Relaxed structures: Sn(100) on TiO2(100) (rutile structure)

The metal film is strained to fit the substrate, and the learned potential PET-MAD placed it. DFT then relaxed the substrate's upper half and the film's two nearest planes, with the rest of the film rigid.

The substrate's slab alone (32 O and 16 Ti atoms), relaxed in r2SCAN+rVV10:
48
Lattice="0 5.9037 0 -9.1667 0 0 0 0 31.3742" pbc="T T F"
O -7.551 0 5.5
O -2.967 0 5.5
O -7.551 2.952 5.5
O -2.967 2.952 5.5
Ti -7.053 1.476 6.474
Ti -2.47 1.476 6.474
Ti -7.053 4.428 6.474
Ti -2.47 4.428 6.474
O -5.864 -0.001 7.274
O -1.281 -0.001 7.274
O -5.864 2.951 7.274
O -1.281 2.951 7.274
O -8.244 1.476 7.854
O -3.66 1.476 7.854
O -8.244 4.428 7.854
O -3.66 4.428 7.854
Ti -4.718 0.001 8.718
Ti -0.134 0.001 8.718
Ti -4.718 2.953 8.718
Ti -0.134 2.953 8.718
O -5.48 1.476 9.639
O -0.897 1.476 9.639
O -5.48 4.428 9.639
O -0.897 4.428 9.639
O -7.781 0 10.172
O -3.198 0 10.172
O -7.781 2.952 10.172
O -3.198 2.952 10.172
Ti -7.004 1.476 11.079
Ti -2.421 1.476 11.079
Ti -7.004 4.428 11.079
Ti -2.421 4.428 11.079
O -5.937 0 11.932
O -1.354 0 11.932
O -5.937 2.952 11.932
O -1.354 2.952 11.932
O -8.14 1.476 12.531
O -3.557 1.476 12.531
O -8.14 4.428 12.531
O -3.557 4.428 12.531
Ti -4.754 0 13.32
Ti -0.171 0 13.32
Ti -4.754 2.952 13.32
Ti -0.171 2.952 13.32
O -5.258 1.476 14.29
O -0.674 1.476 14.29
O -5.258 4.428 14.29
O -0.674 4.428 14.29

The strained film alone (24 Sn atoms), relaxed in r2SCAN+rVV10:
24
Lattice="0 5.9037 0 -9.1667 0 0 0 0 31.3742" pbc="T T F"
Sn -8.19 0.243 16.34
Sn -5.134 0.243 16.34
Sn -2.079 0.243 16.34
Sn -8.233 3.195 16.37
Sn -5.177 3.195 16.37
Sn -2.122 3.195 16.37
Sn -6.452 0.242 19.102
Sn -3.397 0.242 19.102
Sn -0.341 0.242 19.102
Sn -6.78 3.194 19.116
Sn -3.724 3.194 19.116
Sn -0.668 3.194 19.116
Sn -8.554 0.242 22.069
Sn -5.499 0.242 22.069
Sn -2.443 0.242 22.069
Sn -7.79 3.194 22.069
Sn -4.735 3.194 22.069
Sn -1.679 3.194 22.069
Sn -6.263 0.242 25.003
Sn -3.207 0.242 25.003
Sn -0.151 0.242 25.003
Sn -7.027 3.194 25.003
Sn -3.971 3.194 25.003
Sn -0.915 3.194 25.003
